Relaxed structures: Cmc21 Ge2ON2(010) on R-3c TeO3(10-11)

1 cell of Ge2ON2(010) on 2 of TeO3(10-11), with [001] along [1-210]; the film is strained by −1.7% and −4.4% in the plane and +1.0% along its normal. The learned potential PET-MAD placed the film on the substrate, for up to three pairs of terminations. DFT then relaxed up to 6 Å on each side of the interface, with the rest of the substrate held and the rest of the film rigid, and the same atoms of each slab alone.

The strained slab of Cmc21 Ge2ON2(010) alone (28 Ge, 28 N and 14 O atoms), relaxed in r2SCAN+rVV10:
70
Lattice="4.883 0 0 0 9.1396 0 0 0 33.6" pbc="T T F"
N 3.308 0.556 7.34
O 0.9 2.314 7.266
N 3.308 4.069 7.341
Ge 0.075 0.829 7.692
Ge 0.076 3.799 7.69
O 3.059 6.883 8.05
Ge 2.737 5.246 8.581
Ge 2.737 8.521 8.581
N 0.976 4.869 8.82
N 0.976 8.898 8.82
N 3.371 5.098 10.324
N 3.372 8.668 10.324
Ge 0.266 5.295 10.462
Ge 0.266 8.471 10.462
O 3.199 2.313 10.942
O 0.84 6.883 10.915
Ge 2.721 0.723 11.531
Ge 2.72 3.903 11.531
N 0.942 0.489 11.696
N 0.941 4.137 11.696
N 3.382 0.496 13.218
N 3.381 4.128 13.219
Ge 0.275 0.74 13.372
Ge 0.274 3.886 13.371
O 3.228 6.882 13.858
O 0.784 2.313 13.951
Ge 2.718 5.31 14.438
Ge 2.716 8.454 14.437
N 0.941 5.069 14.589
N 0.94 8.697 14.59
N 3.382 5.066 16.119
N 3.381 8.698 16.12
Ge 0.275 5.31 16.273
Ge 0.274 8.456 16.272
O 3.228 2.312 16.759
O 0.784 6.883 16.852
Ge 2.718 0.74 17.339
Ge 2.716 3.885 17.338
N 0.941 0.499 17.491
N 0.94 4.127 17.491
N 3.382 0.496 19.02
N 3.381 4.128 19.021
Ge 0.275 0.74 19.174
Ge 0.274 3.886 19.174
O 3.228 6.882 19.661
O 0.784 2.313 19.753
Ge 2.718 5.31 20.241
Ge 2.716 8.454 20.24
N 0.941 5.069 20.392
N 0.94 8.697 20.393
N 3.384 5.063 21.916
N 3.382 8.703 21.915
Ge 0.28 5.294 22.077
Ge 0.279 8.472 22.077
O 3.261 2.313 22.655
O 0.749 6.882 22.669
Ge 2.709 0.729 23.139
Ge 2.708 3.897 23.14
N 0.932 0.53 23.281
N 0.931 4.096 23.282
N 3.414 0.316 24.788
N 3.413 4.312 24.789
Ge 0.297 0.673 25.023
Ge 0.295 3.954 25.023
O 0.598 2.313 25.551
Ge 2.522 5.395 25.905
Ge 2.524 8.378 25.909
N 0.87 5.139 26.244
N 0.87 8.627 26.245
O 3.339 6.885 26.33

The interface (28 Ge, 28 N, 68 O and 18 Te atoms), relaxed in r2SCAN+rVV10:
142
Lattice="4.883 0 0 0 9.1396 0 0 0 51.84" pbc="T T F"
O 0.32 8.348 6.521
O 1.044 1.885 6.605
O 4.719 7.188 6.879
Te 0.057 0.927 7.772
Te 2.387 5.604 7.802
O 0.836 4.579 8.115
O 3.227 0.047 8.166
O 4.15 2.493 8.668
O 1.748 7.115 8.721
O 3.327 4.99 9.318
O 0.883 0.402 9.417
Te 0.006 3.897 9.78
Te 2.482 8.539 9.842
O 1.592 2.907 10.18
O 4.044 7.499 10.186
O 0.739 5.399 10.735
O 3.232 0.86 10.798
O 4.038 3.315 11.378
O 1.602 7.869 11.398
Te 2.45 2.299 11.831
Te 0.011 6.849 11.821
O 0.879 1.294 12.219
O 3.315 5.853 12.221
O 1.755 3.758 12.831
O 4.196 8.328 12.831
O 3.319 1.656 13.397
O 0.877 6.226 13.397
Te 0 0.656 13.837
Te 2.442 5.226 13.837
O 4.005 4.227 14.277
O 1.564 8.796 14.277
O 0.686 2.125 14.843
O 3.128 6.695 14.843
O 4.005 0.024 15.408
O 1.564 4.593 15.408
Te 0 3.594 15.848
Te 2.442 8.164 15.848
O 3.319 2.594 16.288
O 0.877 7.164 16.288
O 1.755 0.492 16.854
O 4.196 5.062 16.854
O 0.877 2.961 17.42
O 3.319 7.53 17.42
Te 2.442 1.961 17.86
Te 0 6.531 17.86
O 4.005 0.961 18.3
O 1.564 5.531 18.3
O 3.128 3.429 18.865
O 0.686 7.999 18.865
O 1.56 1.335 19.439
O 4.007 5.889 19.443
Te 4.876 0.329 19.884
Te 2.437 4.891 19.883
O 0.885 3.871 20.344
O 3.306 8.466 20.291
O 4.196 1.789 20.925
O 1.738 6.357 20.896
O 3.317 4.26 21.47
O 0.871 8.844 21.455
Te 4.877 3.273 21.936
Te 2.446 7.834 21.884
O 4.03 6.847 22.329
O 1.563 2.277 22.444
O 3.065 0.08 22.977
O 0.759 4.714 22.95
O 4.063 2.566 23.521
O 1.524 7.224 23.496
Te 4.867 6.196 23.927
Te 2.403 1.714 24.048
O 3.378 5.057 24.112
O 0.657 0.549 24.826
O 3.941 7.375 25.152
O 2.054 3.057 25.417
Ge 2.52 4.755 25.57
N 0.925 5.599 25.605
Ge 3.124 8.855 25.579
N 1.283 8.853 25.749
N 3.352 5.25 27.137
Ge 0.239 5.649 27.303
N 3.642 9.062 27.299
Ge 0.53 8.767 27.46
O 3.401 2.668 28.006
O 0.732 7.147 28.085
Ge 2.918 1.081 28.505
Ge 2.765 4.22 28.514
N 0.976 4.459 28.558
N 1.15 0.82 28.671
N 3.538 0.874 30.192
N 3.475 4.525 30.159
Ge 0.424 1.119 30.32
Ge 0.374 4.276 30.289
O 3.341 7.268 30.802
O 0.898 2.699 30.895
Ge 2.831 5.695 31.382
Ge 2.83 8.84 31.381
N 1.054 5.454 31.534
N 1.053 9.082 31.535
N 3.496 5.451 33.064
N 3.494 9.084 33.064
Ge 0.389 5.695 33.217
Ge 0.388 8.841 33.217
O 3.341 2.698 33.704
O 0.898 7.268 33.797
Ge 2.831 1.125 34.284
Ge 2.83 4.27 34.283
N 1.054 0.885 34.435
N 1.053 4.513 34.436
N 3.496 0.882 35.965
N 3.494 4.514 35.966
Ge 0.389 1.125 36.119
Ge 0.388 4.272 36.118
O 3.341 7.268 36.605
O 0.898 2.699 36.698
Ge 2.831 5.695 37.185
Ge 2.83 8.84 37.184
N 1.054 5.454 37.337
N 1.053 9.082 37.337
N 3.496 5.451 38.866
N 3.494 9.084 38.867
Ge 0.389 5.695 39.02
Ge 0.388 8.841 39.019
O 3.341 2.698 39.506
O 0.898 7.268 39.599
Ge 2.834 1.123 40.081
Ge 2.835 4.273 40.082
N 1.055 0.897 40.222
N 1.057 4.502 40.225
N 3.495 0.89 41.761
N 3.496 4.511 41.762
Ge 0.384 1.137 41.894
Ge 0.385 4.26 41.895
O 3.269 7.271 42.358
O 0.885 2.698 42.498
Ge 2.873 5.676 43.03
Ge 2.871 8.865 43.03
N 1.076 5.449 43.114
N 1.074 9.087 43.11
Ge 0.219 5.86 44.614
Ge 0.218 8.682 44.613
N 3.446 5.416 44.735
N 3.443 9.12 44.736
O 0.937 7.272 45.417

The strained slab of Cmc21 Ge2ON2(010) alone (28 Ge, 28 N and 14 O atoms), relaxed in r2SCAN+rVV10:
70
Lattice="4.883 0 0 0 9.1396 0 0 0 33.6" pbc="T T F"
O 3.233 7.144 6.602
N 0.827 5.293 7.247
N 0.826 8.994 7.246
Ge 2.49 5.73 7.37
Ge 2.49 8.559 7.369
N 3.355 5.309 8.871
N 3.354 8.977 8.872
Ge 0.265 5.545 8.955
Ge 0.264 8.742 8.955
O 3.186 2.573 9.506
O 0.64 7.144 9.627
Ge 2.668 1.013 10.1
Ge 2.669 4.134 10.1
N 0.896 0.761 10.233
N 0.897 4.387 10.233
N 3.338 0.764 11.771
N 3.339 4.382 11.771
Ge 0.234 0.996 11.914
Ge 0.235 4.15 11.914
O 3.182 7.142 12.402
O 0.739 2.573 12.494
Ge 2.672 5.57 12.981
Ge 2.67 8.715 12.98
N 0.895 5.329 13.133
N 0.894 8.957 13.133
N 3.336 5.326 14.663
N 3.335 8.958 14.663
Ge 0.229 5.57 14.816
Ge 0.228 8.716 14.816
O 3.182 2.572 15.303
O 0.739 7.143 15.396
Ge 2.672 1 15.883
Ge 2.67 4.145 15.882
N 0.895 0.759 16.034
N 0.894 4.387 16.035
N 3.336 0.756 17.564
N 3.335 4.388 17.565
Ge 0.229 1 17.718
Ge 0.228 4.146 17.717
O 3.182 7.142 18.204
O 0.739 2.573 18.297
Ge 2.672 5.57 18.784
Ge 2.67 8.715 18.783
N 0.895 5.329 18.935
N 0.894 8.957 18.936
N 3.336 5.326 20.465
N 3.335 8.958 20.466
Ge 0.229 5.57 20.619
Ge 0.228 8.716 20.618
O 3.182 2.572 21.105
O 0.739 7.143 21.198
Ge 2.674 0.998 21.68
Ge 2.675 4.148 21.681
N 0.896 0.772 21.821
N 0.897 4.377 21.823
N 3.336 0.765 23.36
N 3.336 4.385 23.361
Ge 0.225 1.012 23.492
Ge 0.225 4.135 23.494
O 3.109 7.145 23.957
O 0.726 2.573 24.097
Ge 2.714 5.551 24.629
Ge 2.712 8.74 24.629
N 0.917 5.324 24.713
N 0.914 8.961 24.709
Ge 0.059 5.734 26.213
Ge 0.058 8.557 26.212
N 3.286 5.291 26.334
N 3.284 8.994 26.335
O 0.778 7.146 27.016
